Relaxed surfaces of K4P2O7 (P63/mmc)

Miller indices refer to the conventional cell with roughly a = 5.9 Å, c = 14.9 Å. A slab's termination, or an adsorbate's site, needn't be the most stable one. Unless it was free, the lattice is the bulk crystal's, which may come from another functional.

A (10-12) slab (24 K, 42 O and 12 P atoms), relaxed in r2SCAN with the first 30 atoms held:
78
Lattice="5.9166 0 0 0 18.0695 0 0 0 28.9119" pbc="T T F"
K 2.958 0.158 12.346
K 2.958 6.133 12.312
K 0 9.193 12.346
K 0 3.219 12.379
O 1.694 11.42 12.692
O 4.223 11.42 12.692
O 0 6.412 12.806
P 0 15.936 12.842
K 2.958 14.199 13.719
O 0 14.76 13.804
O 0 17.259 13.753
P 0 5.933 14.248
O 1.264 1.276 14.302
O 4.652 1.276 14.302
K 2.958 3.223 14.456
K 0 12.258 14.456
O 1.264 5.17 14.609
O 4.652 5.17 14.609
P 0 0.513 14.664
O 0 9.756 15.108
O 0 7.256 15.159
K 2.958 10.316 15.193
O 0 0.034 16.106
P 0 8.579 16.07
O 1.694 13.096 16.22
O 4.223 13.096 16.22
K 0 3.227 16.533
K 2.958 0.313 16.599
K 2.958 6.287 16.566
K 0 15.322 16.566
K 0 3.157 8.039
O 1.671 1.248 8.076
O 4.246 1.248 8.076
K 0 9.245 8.546
O 2.958 9.291 8.508
P 2.958 0.957 8.801
K 0 17.736 9.293
O 2.958 17.64 9.461
O 1.675 4.113 9.912
O 4.242 4.113 9.912
P 2.958 9.011 9.992
O 2.958 1.906 10.167
K 0 6.139 10.223
K 2.958 15.305 10.202
P 2.958 3.508 10.463
O 1.683 8.34 10.491
O 4.234 8.34 10.491
O 2.958 10.531 10.654
O 2.958 12.952 11.147
K 0 13.138 11.393
P 2.958 11.594 11.849
O 2.958 3.513 11.99
O 1.266 15.977 11.998
O 4.651 15.977 11.998
O 2.958 2.933 16.922
O 1.266 8.538 16.914
O 4.651 8.538 16.914
P 2.958 12.921 17.063
K 0 11.378 17.519
O 2.958 11.563 17.765
O 2.958 13.984 18.258
P 2.958 2.938 18.449
O 1.683 16.175 18.42
O 4.234 16.175 18.42
K 0 0.306 18.689
O 2.958 4.54 18.745
K 2.958 9.21 18.71
P 2.958 15.505 18.919
O 1.675 2.333 18.999
O 4.242 2.333 18.999
O 2.958 6.875 19.451
K 0 6.779 19.619
P 2.958 5.488 20.11
O 2.958 15.225 20.404
K 0 15.27 20.366
O 1.671 5.198 20.836
O 4.246 5.198 20.836
K 0 3.289 20.873

A (0001) slab (16 K, 28 O and 8 P atoms), relaxed in r2SCAN with the first 22 atoms held:
52
Lattice="5.9166 0 0 0 10.2478 0 0 0 30.4425" pbc="T T F"
P 2.958 1.708 13.107
P 0 6.832 13.107
O 1.694 0.978 13.53
O 4.223 0.978 13.53
O 2.958 3.168 13.53
O 1.264 6.102 13.53
O 4.652 6.102 13.53
O 0 8.292 13.53
K 0 3.416 14.04
K 2.958 8.54 14.04
K 0 0 15.221
K 2.958 5.124 15.221
K 2.958 1.708 16.403
K 0 6.832 16.403
O 0 1.956 16.912
O 1.264 4.146 16.912
O 4.652 4.146 16.912
O 2.958 7.08 16.912
O 1.694 9.27 16.912
O 4.223 9.27 16.912
P 0 3.416 17.336
P 2.958 8.54 17.336
K 0 9.973 8.099
O 2.958 2.515 9.102
O 0 7.747 9.136
K 0 3.322 9.259
K 2.958 7.85 9.53
O 1.702 0.411 9.804
O 4.215 0.411 9.804
O 1.266 5.653 9.808
O 4.65 5.653 9.808
P 2.958 1.265 9.944
P 0 6.468 9.964
O 2.958 1.855 11.484
K 2.958 4.805 11.544
O 0 7.05 11.494
K 0 10.084 11.699
K 2.958 5.287 18.744
K 0 0.319 18.898
O 2.958 8.321 18.948
O 0 3.269 18.958
P 0 3.859 20.498
P 2.958 8.904 20.479
O 1.257 4.713 20.638
O 4.66 4.713 20.638
O 1.692 9.719 20.634
O 4.225 9.719 20.634
K 0 7.522 20.912
K 2.958 1.802 21.183
O 0 2.609 21.341
O 2.958 7.625 21.306
K 2.958 5.398 22.344

A (11-20) slab (32 K, 56 O and 16 P atoms), relaxed in r2SCAN with the first 44 atoms held:
104
Lattice="10.2478 0 0 0 14.8825 0 0 0 26.9637" pbc="T T F"
K 5.124 0 12.003
K 1.708 1.181 12.003
O 7.08 1.691 12.003
P 8.54 2.114 12.003
K 5.124 3.721 12.003
O 8.54 3.721 12.003
P 8.54 5.327 12.003
O 7.08 5.75 12.003
K 1.708 6.26 12.003
K 5.124 7.441 12.003
K 8.54 8.623 12.003
O 3.168 9.132 12.003
P 1.708 9.556 12.003
O 1.708 11.162 12.003
K 5.124 11.162 12.003
P 1.708 12.768 12.003
O 3.168 13.192 12.003
K 8.54 13.701 12.003
O 9.27 1.691 13.267
O 9.27 5.75 13.267
O 0.978 9.132 13.267
O 0.978 13.192 13.267
O 4.146 1.691 13.697
O 4.146 5.75 13.697
O 6.102 9.132 13.697
O 6.102 13.192 13.697
K 0 0 14.961
K 6.832 1.181 14.961
O 1.956 1.691 14.961
P 3.416 2.114 14.961
K 0 3.721 14.961
O 3.416 3.721 14.961
P 3.416 5.327 14.961
O 1.956 5.75 14.961
K 6.832 6.26 14.961
K 0 7.441 14.961
K 3.416 8.623 14.961
O 8.292 9.132 14.961
P 6.832 9.556 14.961
K 0 11.162 14.961
O 6.832 11.162 14.961
P 6.832 12.768 14.961
O 8.292 13.192 14.961
K 3.416 13.701 14.961
O 3.952 1.336 8.056
O 3.952 6.105 8.056
O 6.296 8.778 8.056
O 6.296 13.546 8.056
O 3.521 3.721 8.716
O 6.727 11.162 8.716
K 0 0 8.998
K 0 7.441 8.998
K 6.395 1.143 9.075
P 3.299 2.158 9.141
P 3.299 5.283 9.141
K 6.395 6.298 9.075
K 3.853 8.585 9.075
P 6.949 9.599 9.141
P 6.949 12.724 9.141
K 3.853 13.739 9.075
O 1.799 1.911 9.296
O 1.799 5.531 9.296
O 8.449 9.352 9.296
O 8.449 12.972 9.296
K 0.03 3.721 9.372
K 10.218 11.162 9.372
O 4.016 1.93 10.479
O 4.016 5.511 10.479
O 6.232 9.371 10.479
O 6.232 12.953 10.479
O 9.248 1.679 10.72
O 9.248 5.763 10.72
O 1 9.12 10.72
O 1 13.204 10.72
O 4.124 1.679 16.244
O 4.124 5.763 16.244
O 6.124 9.12 16.244
O 6.124 13.204 16.244
O 9.14 1.93 16.485
O 9.14 5.511 16.485
O 1.108 9.371 16.485
O 1.108 12.953 16.485
K 5.154 3.721 17.592
K 5.094 11.162 17.592
O 6.923 1.911 17.668
O 6.923 5.531 17.668
O 3.325 9.352 17.668
O 3.325 12.972 17.668
P 8.422 2.158 17.823
P 8.422 5.283 17.823
P 1.825 9.599 17.823
P 1.825 12.724 17.823
K 1.271 1.143 17.889
K 1.271 6.298 17.889
K 8.977 8.585 17.889
K 8.977 13.739 17.889
K 5.124 0 17.965
K 5.124 7.441 17.965
O 8.645 3.721 18.247
O 1.603 11.162 18.247
O 9.076 1.336 18.908
O 9.076 6.105 18.908
O 1.172 8.778 18.908
O 1.172 13.546 18.908

A (0001) slab (32 K, 56 O and 16 P atoms), relaxed in r2SCAN with the first 54 atoms held:
104
Lattice="5.9166 0 0 0 10.2478 0 0 0 45.325" pbc="T T F"
K 0 0 15.221
K 2.958 5.124 15.221
K 2.958 1.708 16.403
K 0 6.832 16.403
O 0 1.956 16.912
O 1.264 4.146 16.912
O 4.652 4.146 16.912
O 2.958 7.08 16.912
O 1.694 9.27 16.912
O 4.223 9.27 16.912
P 0 3.416 17.336
P 2.958 8.54 17.336
K 0 0 18.942
O 0 3.416 18.942
K 2.958 5.124 18.942
O 2.958 8.54 18.942
P 0 3.416 20.548
P 2.958 8.54 20.548
O 0 1.956 20.972
O 1.264 4.146 20.972
O 4.652 4.146 20.972
O 2.958 7.08 20.972
O 1.694 9.27 20.972
O 4.223 9.27 20.972
K 2.958 1.708 21.481
K 0 6.832 21.481
K 0 0 22.663
K 2.958 5.124 22.663
K 0 3.416 23.844
K 2.958 8.54 23.844
O 1.694 0.978 24.353
O 4.223 0.978 24.353
O 2.958 3.168 24.353
O 1.264 6.102 24.353
O 4.652 6.102 24.353
O 0 8.292 24.353
P 2.958 1.708 24.777
P 0 6.832 24.777
K 0 0 26.383
O 2.958 1.708 26.383
K 2.958 5.124 26.383
O 0 6.832 26.383
P 2.958 1.708 27.989
P 0 6.832 27.989
O 1.694 0.978 28.413
O 4.223 0.978 28.413
O 2.958 3.168 28.413
O 1.264 6.102 28.413
O 4.652 6.102 28.413
O 0 8.292 28.413
K 0 3.416 28.922
K 2.958 8.54 28.922
K 0 0 30.104
K 2.958 5.124 30.104
K 0 10.161 8.127
O 2.958 2.726 9.182
O 0 7.963 9.239
K 0 3.506 9.377
K 2.958 8.014 9.626
O 1.7 0.602 9.828
O 4.217 0.602 9.828
O 1.266 5.863 9.907
O 4.65 5.863 9.907
P 2.958 1.447 9.984
P 0 6.676 10.057
O 2.958 2.022 11.535
K 2.958 4.734 11.544
O 0 7.291 11.591
K 0 9.954 11.656
P 2.958 1.552 13.095
P 0 6.698 13.113
O 1.263 5.877 13.314
O 4.654 5.877 13.314
O 1.699 0.743 13.357
O 4.217 0.743 13.357
O 2.958 2.882 13.842
O 0 7.981 13.939
K 0 3.35 14.028
K 2.958 8.451 14.063
K 2.958 1.774 31.297
K 0 6.92 31.262
O 2.958 7.391 31.386
O 0 2.242 31.483
O 1.259 4.381 31.968
O 4.657 4.381 31.968
O 1.696 9.495 32.011
O 4.221 9.495 32.011
P 0 3.572 32.23
P 2.958 8.673 32.212
K 2.958 5.418 33.669
O 2.958 8.081 33.734
K 0 0.39 33.781
O 0 3.102 33.79
P 0 3.677 35.341
P 2.958 8.696 35.268
O 1.692 9.508 35.418
O 4.225 9.508 35.418
O 1.258 4.522 35.497
O 4.658 4.522 35.497
K 0 7.357 35.699
K 2.958 1.618 35.948
O 0 2.397 36.143
O 2.958 7.409 36.086
K 2.958 5.211 37.198

A (11-20) slab (48 K, 84 O and 24 P atoms), relaxed in r2SCAN with the first 52 atoms held:
156
Lattice="10.2478 0 0 0 14.8825 0 0 0 32.8802" pbc="T T F"
O 4.146 1.691 13.697
O 4.146 5.75 13.697
O 6.102 9.132 13.697
O 6.102 13.192 13.697
K 0 0 14.961
K 6.832 1.181 14.961
O 1.956 1.691 14.961
P 3.416 2.114 14.961
K 0 3.721 14.961
O 3.416 3.721 14.961
P 3.416 5.327 14.961
O 1.956 5.75 14.961
K 6.832 6.26 14.961
K 0 7.441 14.961
K 3.416 8.623 14.961
O 8.292 9.132 14.961
P 6.832 9.556 14.961
K 0 11.162 14.961
O 6.832 11.162 14.961
P 6.832 12.768 14.961
O 8.292 13.192 14.961
K 3.416 13.701 14.961
O 4.146 1.691 16.225
O 4.146 5.75 16.225
O 6.102 9.132 16.225
O 6.102 13.192 16.225
O 9.27 1.691 16.655
O 9.27 5.75 16.655
O 0.978 9.132 16.655
O 0.978 13.192 16.655
K 5.124 0 17.919
K 1.708 1.181 17.919
O 7.08 1.691 17.919
P 8.54 2.114 17.919
K 5.124 3.721 17.919
O 8.54 3.721 17.919
P 8.54 5.327 17.919
O 7.08 5.75 17.919
K 1.708 6.26 17.919
K 5.124 7.441 17.919
K 8.54 8.623 17.919
O 3.168 9.132 17.919
P 1.708 9.556 17.919
O 1.708 11.162 17.919
K 5.124 11.162 17.919
P 1.708 12.768 17.919
O 3.168 13.192 17.919
K 8.54 13.701 17.919
O 9.27 1.691 19.184
O 9.27 5.75 19.184
O 0.978 9.132 19.184
O 0.978 13.192 19.184
O 3.818 1.301 8.064
O 3.818 6.14 8.064
O 6.429 8.742 8.064
O 6.429 13.582 8.064
O 3.51 3.721 8.644
O 6.738 11.162 8.644
K 6.373 1.213 8.862
K 6.373 6.228 8.862
K 3.875 8.655 8.862
K 3.875 13.669 8.862
K 0 0 9.044
K 0 7.441 9.044
P 3.281 2.187 9.166
P 3.281 5.254 9.166
P 6.967 9.629 9.166
P 6.967 12.695 9.166
O 1.79 1.998 9.444
O 1.79 5.443 9.444
O 8.458 9.439 9.444
O 8.458 12.885 9.444
K 10.172 3.721 9.453
K 0.076 11.162 9.453
O 4.112 2.008 10.445
O 4.112 5.433 10.445
O 6.136 9.449 10.445
O 6.136 12.875 10.445
O 8.755 1.556 10.456
O 8.755 5.885 10.456
O 1.493 8.998 10.456
O 1.493 13.326 10.456
O 8.185 3.721 11.507
O 2.063 11.162 11.507
P 8.465 2.138 11.84
P 8.465 5.303 11.84
P 1.783 9.579 11.84
P 1.783 12.744 11.84
K 5.124 0 11.947
K 5.124 7.441 11.947
K 1.898 1.286 12.049
K 1.898 6.155 12.049
K 8.35 8.728 12.049
K 8.35 13.596 12.049
K 5.233 3.721 12.14
K 5.015 11.162 12.14
O 7.157 1.615 12.412
O 7.157 5.826 12.412
O 3.091 9.057 12.412
O 3.091 13.267 12.412
O 9.622 2.027 12.816
O 9.622 5.414 12.816
O 0.626 9.468 12.816
O 0.626 12.855 12.816
O 4.498 2.027 20.064
O 4.498 5.414 20.064
O 5.75 9.468 20.064
O 5.75 12.855 20.064
O 2.033 1.615 20.469
O 2.033 5.826 20.469
O 8.215 9.057 20.469
O 8.215 13.267 20.469
K 0.109 3.721 20.741
K 10.139 11.162 20.741
K 7.022 1.286 20.831
K 7.022 6.155 20.831
K 3.226 8.728 20.831
K 3.226 13.596 20.831
K 0 0 20.933
K 0 7.441 20.933
P 3.341 2.138 21.041
P 3.341 5.303 21.041
P 6.907 9.579 21.041
P 6.907 12.744 21.041
O 3.061 3.721 21.373
O 7.187 11.162 21.373
O 3.631 1.556 22.425
O 9.236 2.008 22.435
O 9.236 5.433 22.435
O 3.631 5.885 22.425
O 6.617 8.998 22.425
O 1.012 9.449 22.435
O 1.012 12.875 22.435
O 6.617 13.326 22.425
O 6.914 1.998 23.436
K 5.048 3.721 23.427
O 6.914 5.443 23.436
O 3.334 9.439 23.436
K 5.2 11.162 23.427
O 3.334 12.885 23.436
P 8.405 2.187 23.714
P 8.405 5.254 23.714
P 1.843 9.629 23.714
P 1.843 12.695 23.714
K 5.124 0 23.836
K 5.124 7.441 23.836
K 1.249 1.213 24.018
K 1.249 6.228 24.018
K 8.999 8.655 24.018
K 8.999 13.669 24.018
O 8.634 3.721 24.236
O 1.614 11.162 24.236
O 8.942 1.301 24.816
O 8.942 6.14 24.816
O 1.306 8.742 24.816
O 1.306 13.582 24.816

A (10-10) slab (16 K, 28 O and 8 P atoms), relaxed in r2SCAN with the first 22 atoms held:
52
Lattice="5.9166 0 0 0 14.8825 0 0 0 25.8078" pbc="T T F"
K 0 1.181 11.196
K 0 6.26 11.196
P 0 9.556 11.196
O 0 11.162 11.196
P 0 12.768 11.196
O 1.264 9.132 11.926
O 4.652 9.132 11.926
O 1.264 13.192 11.926
O 4.652 13.192 11.926
K 2.958 0 12.904
K 2.958 3.721 12.904
K 2.958 7.441 12.904
K 2.958 11.162 12.904
O 1.264 1.691 13.882
O 4.652 1.691 13.882
O 1.264 5.75 13.882
O 4.652 5.75 13.882
P 0 2.114 14.612
O 0 3.721 14.612
P 0 5.327 14.612
K 0 8.623 14.612
K 0 13.701 14.612
K 0 7.467 7.772
K 0 3.489 8.185
O 1.683 5.92 8.756
O 4.233 5.92 8.756
O 1.676 1.656 8.934
O 4.241 1.656 8.934
O 2.958 3.801 9.113
P 2.958 5.378 9.406
P 2.958 2.189 9.531
K 2.958 13.906 9.566
O 0 9.064 9.745
O 0 13.211 9.752
K 2.958 8.58 9.896
O 2.958 5.642 10.907
O 2.958 2.059 11.048
O 2.958 9.5 14.759
O 2.958 13.083 14.901
K 2.958 1.139 15.912
O 0 1.622 16.063
O 0 5.77 16.056
K 2.958 6.465 16.241
P 2.958 9.63 16.276
P 2.958 12.819 16.402
O 2.958 11.242 16.695
O 1.676 9.097 16.874
O 4.241 9.097 16.874
O 1.683 13.362 17.052
O 4.233 13.362 17.052
K 0 10.93 17.623
K 0 0.026 18.036

A (21-30) slab (48 K, 84 O and 24 P atoms), relaxed in r2SCAN with the first 70 atoms held:
156
Lattice="14.8825 0 0 0 15.6538 0 0 0 29.2935" pbc="T T F"
O 1.691 14.851 12.111
O 5.75 14.851 12.111
O 9.132 5.428 12.2
O 13.192 5.428 12.2
P 2.114 13.418 12.387
O 3.721 13.418 12.387
P 5.327 13.418 12.387
K 8.623 13.418 12.387
K 13.701 13.418 12.387
K 1.181 10.063 13.033
K 6.26 10.063 13.033
P 9.556 10.063 13.033
O 11.162 10.063 13.033
P 12.768 10.063 13.033
O 1.691 2.399 13.22
O 5.75 2.399 13.22
O 9.132 8.629 13.309
O 13.192 8.629 13.309
O 9.132 0.478 13.59
O 13.192 0.478 13.59
K 0 6.709 13.678
K 3.721 6.709 13.678
K 7.441 6.709 13.678
K 11.162 6.709 13.678
O 1.691 12.94 13.767
O 5.75 12.94 13.767
O 1.691 4.788 14.048
O 5.75 4.788 14.048
O 9.132 11.019 14.137
O 13.192 11.019 14.137
P 2.114 3.354 14.324
O 3.721 3.354 14.324
P 5.327 3.354 14.324
K 8.623 3.354 14.324
K 13.701 3.354 14.324
K 1.181 0 14.97
K 6.26 0 14.97
P 9.556 0 14.97
O 11.162 0 14.97
P 12.768 0 14.97
O 1.691 7.989 15.157
O 5.75 7.989 15.157
O 9.132 14.22 15.245
O 13.192 14.22 15.245
O 9.132 6.069 15.527
O 13.192 6.069 15.527
K 0 12.299 15.615
K 3.721 12.299 15.615
K 7.441 12.299 15.615
K 11.162 12.299 15.615
O 1.691 2.876 15.704
O 5.75 2.876 15.704
O 1.691 10.379 15.985
O 5.75 10.379 15.985
O 9.132 0.956 16.073
O 13.192 0.956 16.073
P 2.114 8.945 16.261
O 3.721 8.945 16.261
P 5.327 8.945 16.261
K 8.623 8.945 16.261
K 13.701 8.945 16.261
K 1.181 5.591 16.906
K 6.26 5.591 16.906
P 9.556 5.591 16.906
O 11.162 5.591 16.906
P 12.768 5.591 16.906
O 1.691 13.58 17.094
O 5.75 13.58 17.094
O 9.132 4.157 17.182
O 13.192 4.157 17.182
K 9.067 2.648 8.489
K 13.257 2.648 8.489
O 8.794 0.154 8.624
O 13.53 0.154 8.624
O 11.162 15.016 8.762
O 9.274 13.304 9.086
O 13.049 13.304 9.086
P 9.639 14.766 9.336
P 12.684 14.766 9.336
K 7.456 11.464 9.648
K 14.868 11.464 9.648
O 9.545 5.083 9.717
O 12.778 5.083 9.717
O 1.547 6.8 9.681
O 5.895 6.8 9.681
O 3.721 8.104 10.147
O 1.533 9.301 10.216
O 5.908 9.301 10.216
K 3.721 10.939 10.192
K 11.162 11.85 10.184
K 8.496 7.62 10.49
K 13.828 7.62 10.49
P 2.131 7.921 10.511
P 5.31 7.921 10.511
O 9.687 15.042 10.838
O 12.637 15.042 10.838
P 9.61 4.481 11.099
P 12.713 4.481 11.099
O 8.891 3.132 11.186
O 13.432 3.132 11.186
K 1.131 4.782 11.34
K 6.31 4.782 11.34
O 1.7 12.423 11.313
O 5.741 12.423 11.313
K 7.618 0.883 11.427
K 14.706 0.883 11.427
O 11.162 4.094 11.487
O 9.139 10.548 11.637
O 13.184 10.548 11.637
K 11.162 1.184 11.935
O 2.002 7.596 12.002
O 5.439 7.596 12.002
K 3.721 0.896 12.169
K 11.162 2.459 17.125
O 9.443 11.412 17.291
O 12.881 11.412 17.291
K 3.721 2.171 17.359
O 1.698 8.46 17.656
O 5.743 8.46 17.656
O 3.721 14.914 17.806
K 0.177 2.471 17.866
K 7.265 2.471 17.866
O 9.142 6.585 17.98
O 13.182 6.585 17.98
K 8.573 14.226 17.953
K 13.751 14.226 17.953
O 1.45 0.222 18.108
O 5.991 0.222 18.108
P 2.169 14.527 18.195
P 5.272 14.527 18.195
O 2.245 3.967 18.456
O 5.196 3.967 18.456
P 9.572 11.087 18.783
P 12.751 11.087 18.783
K 1.055 11.389 18.803
K 6.386 11.389 18.803
K 3.721 7.158 19.109
K 11.162 8.069 19.102
O 8.974 9.707 19.078
O 13.35 9.707 19.078
O 11.162 10.904 19.146
K 0.015 7.545 19.646
K 7.427 7.545 19.646
O 8.988 12.208 19.613
O 13.336 12.208 19.613
O 2.104 13.925 19.576
O 5.337 13.925 19.576
P 2.198 4.242 19.958
P 5.243 4.242 19.958
O 1.833 5.704 20.207
O 5.608 5.704 20.207
O 3.721 3.992 20.531
O 1.353 3.201 20.669
O 6.089 3.201 20.669
K 1.625 0.706 20.805
K 5.816 0.706 20.805

A (10-10) slab (24 K, 42 O and 12 P atoms), relaxed in r2SCAN with the first 38 atoms held:
78
Lattice="5.9166 0 0 0 14.8825 0 0 0 30.9317" pbc="T T F"
O 1.264 9.132 11.926
O 4.652 9.132 11.926
O 1.264 13.192 11.926
O 4.652 13.192 11.926
K 2.958 0 12.904
K 2.958 3.721 12.904
K 2.958 7.441 12.904
K 2.958 11.162 12.904
O 1.264 1.691 13.882
O 4.652 1.691 13.882
O 1.264 5.75 13.882
O 4.652 5.75 13.882
P 0 2.114 14.612
O 0 3.721 14.612
P 0 5.327 14.612
K 0 8.623 14.612
K 0 13.701 14.612
O 2.958 9.132 14.86
O 2.958 13.192 14.86
O 0 1.691 16.072
O 0 5.75 16.072
K 2.958 1.181 16.32
K 2.958 6.26 16.32
P 2.958 9.556 16.32
O 2.958 11.162 16.32
P 2.958 12.768 16.32
O 1.694 9.132 17.05
O 4.223 9.132 17.05
O 1.694 13.192 17.05
O 4.223 13.192 17.05
K 0 0 18.028
K 0 3.721 18.028
K 0 7.441 18.028
K 0 11.162 18.028
O 1.694 1.691 19.006
O 4.223 1.691 19.006
O 1.694 5.75 19.006
O 4.223 5.75 19.006
K 0 7.473 7.774
K 0 3.527 8.157
O 1.684 5.941 8.766
O 4.233 5.941 8.766
O 1.679 1.667 8.865
O 4.238 1.667 8.865
O 2.958 3.812 9.043
P 2.958 5.378 9.398
P 2.958 2.204 9.469
K 2.958 13.928 9.556
O 0 9.045 9.741
O 0 13.257 9.731
K 2.958 8.549 9.895
O 2.958 5.593 10.907
K 0 1.099 10.985
O 2.958 2.081 10.984
O 0 11.152 11.14
P 0 9.563 11.182
P 0 12.792 11.165
K 0 6.194 11.273
P 2.958 2.122 19.749
K 2.958 13.635 19.658
O 2.958 3.711 19.792
P 2.958 5.351 19.767
K 2.958 8.54 19.946
O 0 9.522 19.948
O 0 13.034 20.025
K 0 1.108 21.037
O 2.958 1.604 21.19
O 2.958 5.816 21.201
K 0 6.487 21.375
P 0 9.645 21.463
P 0 12.82 21.534
O 0 11.254 21.889
O 1.28 9.109 22.067
O 4.637 9.109 22.067
O 1.274 13.382 22.166
O 4.642 13.382 22.166
K 2.958 10.969 22.774
K 2.958 0.031 23.157
